Relaxed structures from a DFT study of an O vacancy near the interface of amorphous Al2O3 on amorphous InGa3Zn2O8

They can include metastable forms and reference structures, such as a clean host or a free molecule. Learned potentials proposed many of the starting structures, and made any amorphous part.

A periodic cell (Al52Ga30In10O157Zn20), relaxed in r2SCAN:
269
Lattice="11 0 0 0 11 0 0 0 25.3497" pbc="T T T"
Ga 8.371 3.859 0.192
O 7.855 9.37 0.231
O 0.284 9.878 0.262
In 2.539 3.901 0.447
Zn 7.562 0.343 0.733
Zn 3.602 0.674 0.705
O 5.635 7.181 0.751
Ga 9.584 9.071 0.906
Ga 5.565 5.235 1.016
Ga 3.447 7.332 1.032
O 8.946 5.411 1.131
O 5.808 3.205 1.233
O 3.703 5.463 1.172
In 10.975 6.168 1.24
O 1.514 7.703 1.196
O 9.045 2.737 1.518
Zn 10.996 2.838 1.648
O 0.393 0.952 1.725
O 3.012 2.293 1.714
O 3.305 10.074 1.728
Zn 1.45 9.68 1.88
O 8.985 10.53 2.122
O 6.302 0.4 2.237
O 0.78 4.448 2.327
O 9.859 7.774 2.305
Ga 6.051 2.147 2.679
Zn 8.275 6.375 2.708
O 3.928 7.79 2.824
O 6.017 5.529 2.867
Ga 10.309 0.353 3.108
Zn 8.835 3.584 3.177
O 7.284 7.959 3.2
Ga 5.619 7.313 3.442
Ga 2.857 2.032 3.505
Ga 3.831 9.83 3.46
In 7.288 9.993 3.468
O 0.386 9.817 3.577
O 4.675 2.601 3.94
O 0.962 6.722 3.881
Ga 10.707 8.058 3.94
O 7.331 2.532 3.965
Zn 4.791 4.67 4.048
O 2.889 0.345 4.138
Ga 1.23 4.82 4.083
O 10.024 1.833 4.213
O 8.913 5.18 4.155
Zn 2.809 7.107 4.422
O 5.413 9.669 4.382
O 1.72 2.922 4.607
O 3.056 5.173 4.692
O 8.645 10.682 4.919
O 2.925 8.922 5.056
Zn 1.585 10.364 5.117
Ga 8.334 1.512 5.191
O 5.07 7.158 5.261
Ga 5.513 2.519 5.642
O 10.036 8.012 5.619
O 6.005 4.339 5.717
Zn 10.881 2.786 5.77
O 0.501 4.7 5.843
In 8.055 4.789 5.996
Ga 4.575 8.863 6.017
O 6.683 1.204 6.154
O 8.884 2.814 6.473
In 2.482 3.982 6.545
Zn 10.721 6.342 6.59
In 9.093 9.565 6.678
O 0.508 10.323 6.663
O 4.063 2.521 6.784
Zn 5.367 6.006 6.767
O 4.545 10.48 6.999
O 7.061 9.17 7.157
O 1.004 2.464 7.443
O 9.057 5.839 7.394
Ga 6.325 10.828 7.423
O 1.298 7.063 7.477
O 3.733 5.183 7.748
Ga 0.82 8.765 7.745
Zn 1.502 0.579 7.77
O 4.11 8.11 7.829
O 8.769 0.259 8.077
Ga 4.428 1.94 8.482
In 8.001 2.264 8.451
O 10.082 8.873 8.469
O 6.112 1.207 8.724
Zn 2.851 6.748 8.714
In 6.157 7.769 8.717
Ga 3.845 9.831 8.704
O 7.024 4.142 8.765
O 3.155 0.748 8.924
O 1.967 9.621 8.852
Ga 5.278 4.821 8.996
Ga 0.316 2.776 9.166
Zn 8.703 5.221 9.183
O 9.59 3.296 9.491
O 5.531 9.708 9.586
O 0.192 0.919 9.701
O 4.463 3.281 9.742
O 1.578 3.968 9.818
Ga 9.546 10.956 9.77
O 7.771 7.262 9.946
Ga 9.484 7.927 9.924
O 4.801 6.308 10.018
O 10.062 6.239 10.303
Zn 1.852 0.068 10.357
Zn 6.297 0.238 10.566
O 8.189 1.051 10.558
O 2.057 6.955 10.612
Ga 3.008 3.348 10.863
O 9.753 9.499 10.985
In 0.709 5.415 11.185
O 2.983 9.811 11.263
O 2.409 1.731 11.515
In 9.152 2.608 11.669
Zn 7.818 6.311 11.735
Ga 4.41 6.37 11.816
Ga 2.179 8.312 11.881
O 5.305 1.015 12.055
O 10.974 3.553 12.056
O 8.16 4.454 12.118
O 3.478 4.678 12.072
O 6.068 6.901 12.435
Zn 3.659 0.157 12.495
O 10.27 1.046 12.809
Ga 1.046 1.514 12.796
Ga 9.84 9.127 12.843
O 3.472 7.505 12.986
O 8.499 7.842 12.953
O 0.618 8.351 12.984
O 0.649 5.662 13.291
Ga 6.175 1.856 13.402
O 1.962 0.025 13.485
Ga 6.744 8.244 13.548
O 8.02 2.112 13.616
O 5.972 3.669 13.667
Al 0.147 4.07 13.831
Zn 4.093 4.116 13.776
Al 7.814 4.091 13.819
O 6.578 10.04 13.781
O 1.363 2.784 14.027
Al 0.715 7.084 14.268
O 9.709 10.026 14.443
Ga 9.436 0.944 14.579
O 9.528 4.029 14.579
O 7.497 5.609 14.785
Al 3.75 7.518 14.826
O 4.205 5.714 15.004
O 5.519 1.361 15.118
O 5.776 7.621 15.1
O 3.404 9.317 15.1
Al 2.033 10.474 15.135
O 2.1 6.833 15.276
O 10.348 7.291 15.326
Al 6.487 10.847 15.318
O 3.308 3.436 15.517
Al 5.879 5.796 15.621
Al 8.79 6.495 15.713
Al 1.504 2.516 15.807
Al 2.54 5.148 15.849
O 8.078 0.379 15.915
O 10.561 1.912 15.869
O 0.84 4.304 15.854
Al 9.974 9.002 15.949
O 2.327 0.957 16.035
O 0.709 9.661 16.034
O 8.289 8.217 16.084
Al 4.819 2.703 16.165
Al 9.854 3.576 16.368
O 5.849 4.132 16.476
O 5.775 9.809 16.527
Al 6.624 8.217 16.742
Al 4.108 9.367 16.745
O 9.043 5.194 16.923
O 8.155 2.882 16.951
O 4.101 7.652 17.016
O 6.731 6.375 17.179
Al 7.372 4.433 17.359
Al 8.046 1.222 17.478
O 2.65 5.309 17.596
O 4.389 1.952 17.663
O 2.957 10.208 17.654
O 1.63 2.58 17.76
Al 1.204 9.634 17.767
Al 2.764 1.036 17.911
Al 2.936 6.98 18.149
O 10.268 9.131 18.102
O 10.409 3.483 18.186
O 1.48 7.969 18.234
O 6.621 0.626 18.334
Al 1.283 4.345 18.343
O 9.45 0.832 18.484
Al 0.013 1.818 18.532
O 6.937 8.545 18.468
O 0.985 0.227 18.577
O 0.213 5.741 18.59
Al 9.555 5.066 18.949
Al 7.337 6.841 18.934
Al 10.838 7.447 18.957
O 7.601 4.785 19.083
O 9.084 6.873 19.085
Al 5.221 1.567 19.213
Al 9.546 10.262 19.345
Al 6.469 10.07 19.386
O 3.48 0.95 19.672
O 4.815 9.358 19.651
O 3.546 6.803 19.776
O 6.049 2.916 20.134
O 1.986 4.248 20.062
O 6.047 6.443 20.091
O 0.568 1.909 20.247
O 8.053 10.093 20.231
Al 1.087 0.16 20.476
Al 6.234 4.704 20.529
O 5.794 0.466 20.624
Al 4.997 7.837 20.64
O 2.203 9.75 20.593
O 9.879 4.697 20.671
O 0.276 7.503 20.678
Al 3.882 10.486 20.68
Al 3.035 5.499 20.825
O 10.539 10.331 20.77
Al 1.412 3.035 21.242
O 4.459 4.604 21.399
Al 6.652 1.817 21.487
Al 0.136 5.828 21.536
Al 1.824 8.153 21.531
O 6.346 8.583 21.612
O 1.891 6.254 21.928
O 3.684 8.195 21.891
Al 7.7 9.572 21.895
O 8.335 2.339 21.962
O 7.273 4.878 22.035
Al 8.958 4.208 22.136
O 1.105 0.406 22.278
O 2.781 2.445 22.257
O 0.526 3.994 22.388
O 4.016 10.93 22.493
Al 10.722 10.172 22.588
Al 4.218 3.395 22.675
O 9.192 9.052 22.718
O 9.863 6.025 22.764
O 7.193 0.098 22.857
O 5.706 2.456 22.853
O 0.915 8.825 23.037
Al 2.581 0.819 23.051
O 5.082 6.386 23.445
Al 8.534 1.361 23.458
Al 6.653 5.757 23.457
Al 9.324 7.464 23.544
Al 4.29 7.904 23.494
Al 5.468 10.806 23.549
O 10.034 0.471 23.871
O 9.345 3.735 23.917
O 7.658 7.105 24.049
Al 0.112 3.956 24.062
O 5.458 9.139 24.156
O 4.106 3.478 24.438
O 2.18 0.528 24.706
O 2.969 8.004 24.656
Al 5.763 2.608 24.784
O 6.694 4.564 24.83
Al 1.141 8.371 24.78
O 5.186 0.867 24.931
O 7.58 1.921 24.858
O 0.979 5.153 25.007
O 10.345 7.684 24.983
O 0.604 2.578 25.055
Al 6.651 8.188 25.072
Al 0.462 0.731 25.21

A periodic cell (Al52Ga30In10O157Zn20, charge +1, net moment 1 μB), relaxed in r2SCAN:
269
Lattice="11 0 0 0 11 0 0 0 25.3497" pbc="T T T"
Ga 8.411 3.842 0.191
O 7.9 9.365 0.259
O 0.351 9.886 0.301
In 2.58 3.893 0.436
Zn 7.598 0.328 0.687
Zn 3.658 0.643 0.704
O 5.646 7.185 0.755
Ga 9.644 9.073 0.911
Ga 5.61 5.225 0.974
Ga 3.525 7.327 1.04
O 9.012 5.398 1.109
O 5.851 3.182 1.228
O 3.748 5.439 1.228
In 0.03 6.169 1.209
O 1.584 7.697 1.218
O 9.076 2.723 1.533
Zn 0.022 2.868 1.646
O 3.058 2.28 1.696
O 0.47 0.986 1.757
O 3.389 10.072 1.788
Zn 1.536 9.654 1.903
O 9.073 10.523 2.144
O 6.352 0.361 2.192
O 0.837 4.471 2.329
O 9.92 7.762 2.302
Ga 6.089 2.094 2.651
Zn 8.356 6.345 2.692
O 6.068 5.482 2.836
O 4.015 7.774 2.865
Ga 10.401 0.351 3.117
O 7.343 7.936 3.13
Zn 8.827 3.531 3.202
Ga 5.707 7.249 3.43
In 7.369 9.966 3.406
Ga 2.853 1.989 3.471
Ga 3.948 9.849 3.519
O 0.469 9.804 3.609
Zn 4.736 4.552 3.811
O 4.685 2.551 3.901
O 1.008 6.732 3.916
Ga 10.739 8.068 3.933
O 7.324 2.47 3.989
Ga 1.278 4.841 4.085
O 2.943 0.337 4.181
O 8.904 5.137 4.163
O 10.021 1.778 4.26
Zn 2.809 7.194 4.372
O 5.54 9.754 4.424
O 1.785 2.976 4.574
O 3.178 5.253 4.776
O 8.59 10.618 4.997
O 3.133 8.906 5.149
Ga 8.316 1.453 5.232
Zn 1.707 10.28 5.161
O 5.426 7.207 5.315
Ga 5.488 2.491 5.62
O 10.046 7.979 5.602
O 5.923 4.323 5.673
Zn 10.789 2.841 5.754
O 0.509 4.701 5.823
In 7.953 4.779 5.971
Ga 4.886 8.879 6.067
O 6.674 1.237 6.244
Zn 4.704 5.804 6.29
O 8.848 2.816 6.48
In 2.403 3.884 6.574
Zn 10.687 6.313 6.573
In 8.95 9.389 6.671
O 0.576 10.285 6.666
O 4.016 2.488 6.76
O 4.634 10.472 7.089
O 6.915 9.039 7.238
O 8.971 5.884 7.326
O 0.906 2.507 7.435
O 1.289 7.032 7.454
Ga 6.44 10.845 7.546
Zn 1.377 0.64 7.714
Ga 0.801 8.746 7.733
O 3.718 5.144 7.776
O 4.305 8.004 7.877
O 8.496 0.157 8.077
Ga 4.331 1.82 8.434
In 7.899 2.324 8.423
O 10.05 8.886 8.438
O 6.902 4.247 8.552
Zn 2.824 6.824 8.689
Ga 3.815 9.799 8.684
O 3.005 0.664 8.84
O 6.042 1.24 8.8
O 2.015 9.35 8.945
Ga 5.165 4.667 9.012
Zn 8.722 5.271 9.133
In 6.093 7.913 9.071
Ga 0.223 2.792 9.18
O 9.49 3.346 9.465
O 0.089 0.881 9.585
O 4.344 3.163 9.718
O 5.425 9.782 9.748
Ga 9.421 10.957 9.747
O 1.533 3.949 9.8
O 7.818 7.141 9.879
Ga 9.51 7.926 9.92
O 4.969 6.223 9.958
O 10.22 6.283 10.168
Zn 1.748 10.985 10.301
O 8.134 1.11 10.546
Zn 6.229 0.359 10.654
O 2.34 6.878 10.709
Ga 2.922 3.275 10.881
O 9.667 9.502 10.965
In 0.753 5.419 11.193
O 2.92 9.843 11.298
O 2.288 1.659 11.467
In 9.104 2.64 11.685
Ga 4.218 6.41 11.709
Zn 7.658 6.319 11.767
Ga 2.162 8.348 11.94
O 10.925 3.585 12.035
O 3.455 4.639 12.027
O 5.2 1.114 12.102
O 8.1 4.493 12.103
O 5.913 7.068 12.278
Zn 3.592 0.181 12.52
O 10.207 1.055 12.79
Ga 0.989 1.462 12.815
Ga 9.763 9.114 12.833
O 8.384 7.869 12.908
O 0.543 8.311 12.926
O 3.404 7.508 13.046
O 0.697 5.648 13.283
Ga 6.125 1.906 13.444
Ga 6.626 8.303 13.504
O 1.901 10.994 13.516
O 7.978 2.143 13.61
O 5.946 3.721 13.685
Al 0.138 4.069 13.826
Al 7.79 4.119 13.82
Zn 4.068 4.165 13.765
O 6.519 10.101 13.766
O 1.349 2.77 13.994
Al 0.703 7.078 14.255
O 9.688 10.03 14.421
Ga 9.401 0.956 14.575
O 9.507 4.049 14.555
O 7.47 5.643 14.763
Al 3.716 7.532 14.87
O 4.176 5.73 15.019
O 5.757 7.639 15.08
O 3.386 9.336 15.12
O 5.497 1.396 15.151
Al 2.014 10.481 15.173
O 2.058 6.85 15.307
O 10.312 7.301 15.272
Al 6.456 10.876 15.325
O 3.281 3.452 15.508
Al 5.859 5.814 15.623
Al 8.761 6.514 15.707
O 10.542 1.926 15.839
Al 1.491 2.526 15.791
O 0.811 4.306 15.81
Al 2.508 5.158 15.85
O 8.061 0.391 15.906
Al 9.96 9.009 15.921
O 2.316 0.974 16.043
O 8.288 8.241 16.09
O 0.678 9.669 16.051
Al 4.789 2.737 16.186
Al 9.845 3.592 16.355
O 5.835 4.157 16.486
O 5.762 9.821 16.527
Al 6.624 8.239 16.738
Al 4.097 9.382 16.764
O 8.146 2.893 16.937
O 9.033 5.208 16.904
O 4.084 7.659 17.002
O 6.731 6.4 17.167
Al 7.369 4.442 17.356
Al 8.041 1.235 17.476
O 2.633 5.311 17.594
O 4.37 1.979 17.681
O 2.936 10.221 17.661
O 1.612 2.597 17.757
Al 1.18 9.638 17.79
Al 2.749 1.052 17.922
Al 2.929 6.981 18.149
O 10.279 9.139 18.145
O 10.394 3.495 18.181
O 1.48 7.973 18.245
O 6.615 0.64 18.33
Al 1.287 4.351 18.371
O 9.445 0.846 18.485
Al 0.004 1.836 18.547
O 6.937 8.562 18.465
O 0.979 0.244 18.589
O 0.216 5.745 18.608
Al 7.343 6.859 18.928
Al 9.555 5.073 18.957
Al 10.839 7.456 18.976
O 7.606 4.795 19.077
O 9.087 6.879 19.086
Al 5.218 1.581 19.22
Al 6.476 10.087 19.387
Al 9.557 10.281 19.362
O 3.476 0.958 19.685
O 4.822 9.369 19.651
O 3.562 6.807 19.768
O 6.062 2.927 20.137
O 2.016 4.25 20.069
O 6.065 6.456 20.094
O 8.06 10.098 20.235
O 0.578 1.927 20.256
Al 1.099 0.176 20.485
Al 6.254 4.715 20.529
O 5.806 0.478 20.626
Al 5.013 7.847 20.636
O 2.207 9.755 20.601
O 9.891 4.707 20.678
O 0.28 7.511 20.698
Al 3.886 10.489 20.681
Al 3.057 5.51 20.828
O 10.544 10.361 20.791
Al 1.445 3.037 21.25
O 4.484 4.621 21.407
Al 6.677 1.824 21.48
Al 0.153 5.83 21.543
Al 1.839 8.157 21.537
O 6.355 8.593 21.625
O 1.91 6.262 21.928
O 3.704 8.192 21.893
Al 7.725 9.569 21.898
O 8.363 2.34 21.954
O 7.3 4.883 22.036
Al 8.98 4.199 22.136
O 1.131 0.424 22.289
O 2.815 2.454 22.272
O 0.553 3.999 22.385
O 4.039 10.925 22.494
Al 10.749 10.182 22.601
Al 4.253 3.406 22.676
O 9.219 9.053 22.727
O 9.896 6.018 22.791
O 7.23 0.101 22.858
O 5.738 2.46 22.853
Al 2.613 0.824 23.057
O 0.951 8.841 23.051
Al 8.576 1.368 23.451
Al 6.693 5.769 23.455
O 5.12 6.39 23.469
Al 4.33 7.913 23.49
Al 5.502 10.803 23.532
Al 9.363 7.469 23.554
O 10.067 0.469 23.898
O 9.38 3.712 23.914
Al 0.145 3.957 24.057
O 7.695 7.112 24.066
O 5.497 9.145 24.165
O 4.155 3.496 24.442
O 2.225 0.53 24.717
O 3.02 8.011 24.67
Al 5.798 2.597 24.775
O 6.74 4.571 24.833
Al 1.2 8.386 24.788
O 5.225 0.861 24.92
O 7.619 1.927 24.853
O 1.033 5.15 24.993
O 10.399 7.7 24.988
O 0.638 2.585 25.065
Al 6.685 8.194 25.083
Al 0.513 0.737 25.23

A periodic cell (Al52Ga30In10O157Zn20, charge +2), relaxed in r2SCAN:
269
Lattice="11 0 0 0 11 0 0 0 25.3497" pbc="T T T"
Ga 8.414 3.815 0.188
O 7.842 9.354 0.293
O 0.358 9.88 0.323
In 2.559 3.842 0.401
Zn 7.316 0.271 0.585
Zn 3.671 0.624 0.719
O 5.598 7.14 0.736
Ga 9.616 9.093 0.929
Ga 5.672 5.218 0.97
O 8.983 5.393 1.109
Ga 3.518 7.297 1.081
O 5.855 3.183 1.217
In 0.004 6.165 1.215
O 1.581 7.673 1.254
O 3.754 5.335 1.37
O 9.073 2.726 1.552
O 3.067 2.28 1.718
Zn 0.012 2.869 1.662
O 0.465 0.991 1.765
O 3.394 10.056 1.813
Zn 1.536 9.634 1.922
O 6.308 0.383 2.247
O 9.068 10.479 2.191
O 9.907 7.759 2.312
O 0.8 4.481 2.358
Ga 6.077 2.134 2.671
Zn 8.354 6.355 2.691
O 6.031 5.439 2.868
O 4.014 7.732 2.893
Ga 10.389 0.347 3.114
O 7.312 7.917 3.129
Zn 8.804 3.549 3.199
Zn 4.302 4.601 3.274
In 7.359 9.956 3.409
Ga 2.847 1.985 3.498
Ga 5.704 7.195 3.495
Ga 3.962 9.851 3.544
O 0.47 9.806 3.624
O 4.656 2.671 3.871
Ga 10.707 8.083 3.948
O 7.297 2.506 4.024
O 0.97 6.744 3.97
Ga 1.203 4.856 4.115
O 2.963 0.342 4.207
O 8.955 5.15 4.155
O 10.004 1.764 4.269
Zn 2.773 7.207 4.398
O 5.545 9.739 4.453
O 1.745 2.963 4.582
O 3.141 5.246 4.722
O 8.553 10.619 5.023
Ga 8.307 1.457 5.244
O 3.125 8.912 5.162
Zn 1.703 10.29 5.165
O 5.414 7.209 5.356
Ga 5.537 2.596 5.555
O 10.014 7.982 5.617
Zn 10.81 2.8 5.761
O 6.062 4.324 5.89
O 0.506 4.692 5.87
In 8.052 4.794 5.977
Zn 4.715 5.683 6.143
Ga 4.863 8.872 6.098
O 6.659 1.274 6.233
O 8.875 2.805 6.498
In 2.411 3.864 6.562
Zn 10.714 6.339 6.605
O 4.037 2.504 6.699
In 8.949 9.409 6.692
O 0.561 10.292 6.662
O 4.622 10.49 7.093
O 6.918 9.069 7.277
O 0.929 2.491 7.441
O 9.015 5.881 7.371
O 1.321 7.059 7.453
Ga 6.428 10.877 7.508
Zn 1.382 0.616 7.738
O 3.738 5.15 7.719
Ga 0.807 8.76 7.742
O 4.295 8.055 7.912
O 8.518 0.181 8.082
Ga 4.343 1.839 8.372
In 7.899 2.341 8.431
O 10.055 8.872 8.432
O 6.938 4.252 8.697
Zn 2.87 6.809 8.667
Ga 3.811 9.837 8.706
O 3.02 0.705 8.841
O 6.047 1.257 8.781
O 1.993 9.429 8.937
Ga 5.175 4.678 8.984
In 6.075 7.957 9.105
Ga 0.235 2.798 9.179
Zn 8.713 5.272 9.178
O 9.507 3.342 9.461
O 0.092 0.897 9.591
O 4.329 3.181 9.663
O 1.533 3.969 9.786
O 5.408 9.816 9.779
Ga 9.418 10.991 9.758
O 4.938 6.24 9.918
O 7.802 7.175 9.872
Ga 9.496 7.942 9.919
O 10.194 6.301 10.202
Zn 1.76 0.025 10.319
O 8.126 1.141 10.539
Zn 6.214 0.401 10.649
O 2.333 6.893 10.689
Ga 2.933 3.285 10.855
O 9.653 9.527 10.95
In 0.754 5.433 11.189
O 2.923 9.855 11.293
O 2.285 1.683 11.458
In 9.107 2.661 11.688
Ga 4.21 6.419 11.691
Zn 7.656 6.337 11.769
Ga 2.159 8.36 11.93
O 10.931 3.601 12.027
O 3.465 4.646 12.003
O 5.186 1.147 12.095
O 8.105 4.514 12.091
O 5.902 7.1 12.234
Zn 3.599 0.184 12.531
O 10.207 1.071 12.774
Ga 0.989 1.484 12.812
Ga 9.757 9.13 12.823
O 8.37 7.897 12.882
O 0.534 8.322 12.905
O 3.397 7.512 13.031
O 0.703 5.662 13.274
Ga 6.119 1.93 13.439
O 1.898 0.009 13.506
Ga 6.611 8.325 13.485
O 7.974 2.16 13.594
O 5.944 3.746 13.666
O 6.503 10.123 13.748
Al 0.141 4.087 13.827
Al 7.789 4.14 13.81
Zn 4.062 4.179 13.758
O 1.354 2.787 13.988
Al 0.698 7.093 14.244
O 9.686 10.048 14.405
O 9.504 4.06 14.544
Ga 9.397 0.973 14.566
O 7.468 5.665 14.747
Al 3.711 7.543 14.86
O 4.171 5.744 15.008
O 5.493 1.415 15.141
O 5.75 7.654 15.059
O 3.377 9.348 15.105
Al 2.004 10.495 15.167
O 2.052 6.864 15.298
O 10.302 7.318 15.252
Al 6.45 10.892 15.313
O 3.278 3.467 15.503
Al 5.856 5.828 15.611
Al 8.754 6.53 15.705
O 10.539 1.938 15.825
Al 1.491 2.538 15.787
O 0.807 4.319 15.802
Al 2.503 5.174 15.846
O 8.057 0.404 15.895
Al 9.954 9.024 15.905
O 2.313 0.985 16.037
O 0.669 9.682 16.047
O 8.283 8.26 16.081
Al 4.785 2.752 16.183
Al 9.842 3.603 16.35
O 5.835 4.171 16.473
O 5.755 9.836 16.512
Al 6.618 8.256 16.728
Al 4.09 9.396 16.747
O 8.144 2.9 16.932
O 9.029 5.218 16.895
O 4.082 7.672 16.991
O 6.731 6.417 17.153
Al 7.367 4.45 17.347
Al 8.041 1.242 17.471
O 2.629 5.325 17.59
O 4.369 1.991 17.678
O 2.934 10.229 17.657
O 1.608 2.606 17.754
Al 1.174 9.647 17.788
Al 2.747 1.061 17.919
Al 2.933 6.995 18.148
O 10.39 3.503 18.179
O 1.481 7.983 18.247
O 10.281 9.147 18.154
O 6.614 0.648 18.329
Al 1.287 4.361 18.369
O 9.441 0.85 18.487
O 6.931 8.577 18.455
O 0.979 0.251 18.594
Al 0.001 1.843 18.551
O 0.215 5.753 18.616
Al 7.34 6.875 18.918
Al 9.553 5.082 18.956
Al 10.838 7.466 18.978
O 7.599 4.807 19.068
O 9.084 6.888 19.084
Al 5.219 1.59 19.217
Al 6.476 10.1 19.382
Al 9.552 10.285 19.368
O 3.482 0.965 19.683
O 4.83 9.376 19.672
O 3.567 6.816 19.768
O 6.063 2.939 20.133
O 2.018 4.252 20.066
O 6.074 6.475 20.102
O 8.054 10.087 20.241
O 0.573 1.931 20.262
Al 1.089 0.179 20.491
Al 6.259 4.728 20.516
O 5.815 0.491 20.633
O 2.205 9.761 20.612
O 9.884 4.714 20.682
O 0.273 7.521 20.705
Al 5.012 7.854 20.653
Al 3.88 10.5 20.68
Al 3.056 5.515 20.82
O 10.536 10.365 20.803
Al 1.444 3.044 21.247
O 4.485 4.627 21.402
Al 6.676 1.844 21.471
Al 0.148 5.838 21.542
Al 1.835 8.158 21.542
O 6.341 8.595 21.672
O 1.906 6.26 21.924
O 3.694 8.185 21.909
Al 7.728 9.559 21.904
O 8.362 2.328 21.965
O 7.305 4.874 22.029
Al 8.983 4.182 22.134
O 1.126 0.422 22.301
O 2.81 2.458 22.276
O 0.551 3.999 22.387
O 4.034 10.931 22.499
Al 10.75 10.176 22.611
Al 4.251 3.41 22.665
O 9.22 9.046 22.741
O 9.909 6.016 22.812
O 7.236 0.074 22.89
O 5.73 2.454 22.855
Al 2.607 0.828 23.059
O 0.954 8.836 23.071
Al 6.697 5.762 23.439
Al 8.576 1.35 23.462
O 5.117 6.369 23.476
Al 4.308 7.882 23.503
Al 5.499 10.769 23.51
Al 9.36 7.464 23.566
O 10.074 0.462 23.915
O 9.384 3.707 23.919
Al 0.142 3.97 24.055
O 7.689 7.103 24.076
O 5.457 9.129 24.192
O 4.157 3.489 24.442
O 2.24 0.547 24.732
O 3.005 7.945 24.699
Al 5.811 2.603 24.757
O 6.745 4.559 24.817
Al 1.189 8.37 24.806
O 5.284 0.821 24.945
O 7.615 1.936 24.852
O 1.039 5.152 25.009
O 10.381 7.707 25.012
O 0.65 2.596 25.075
Al 6.655 8.167 25.081
Al 0.514 0.733 25.239
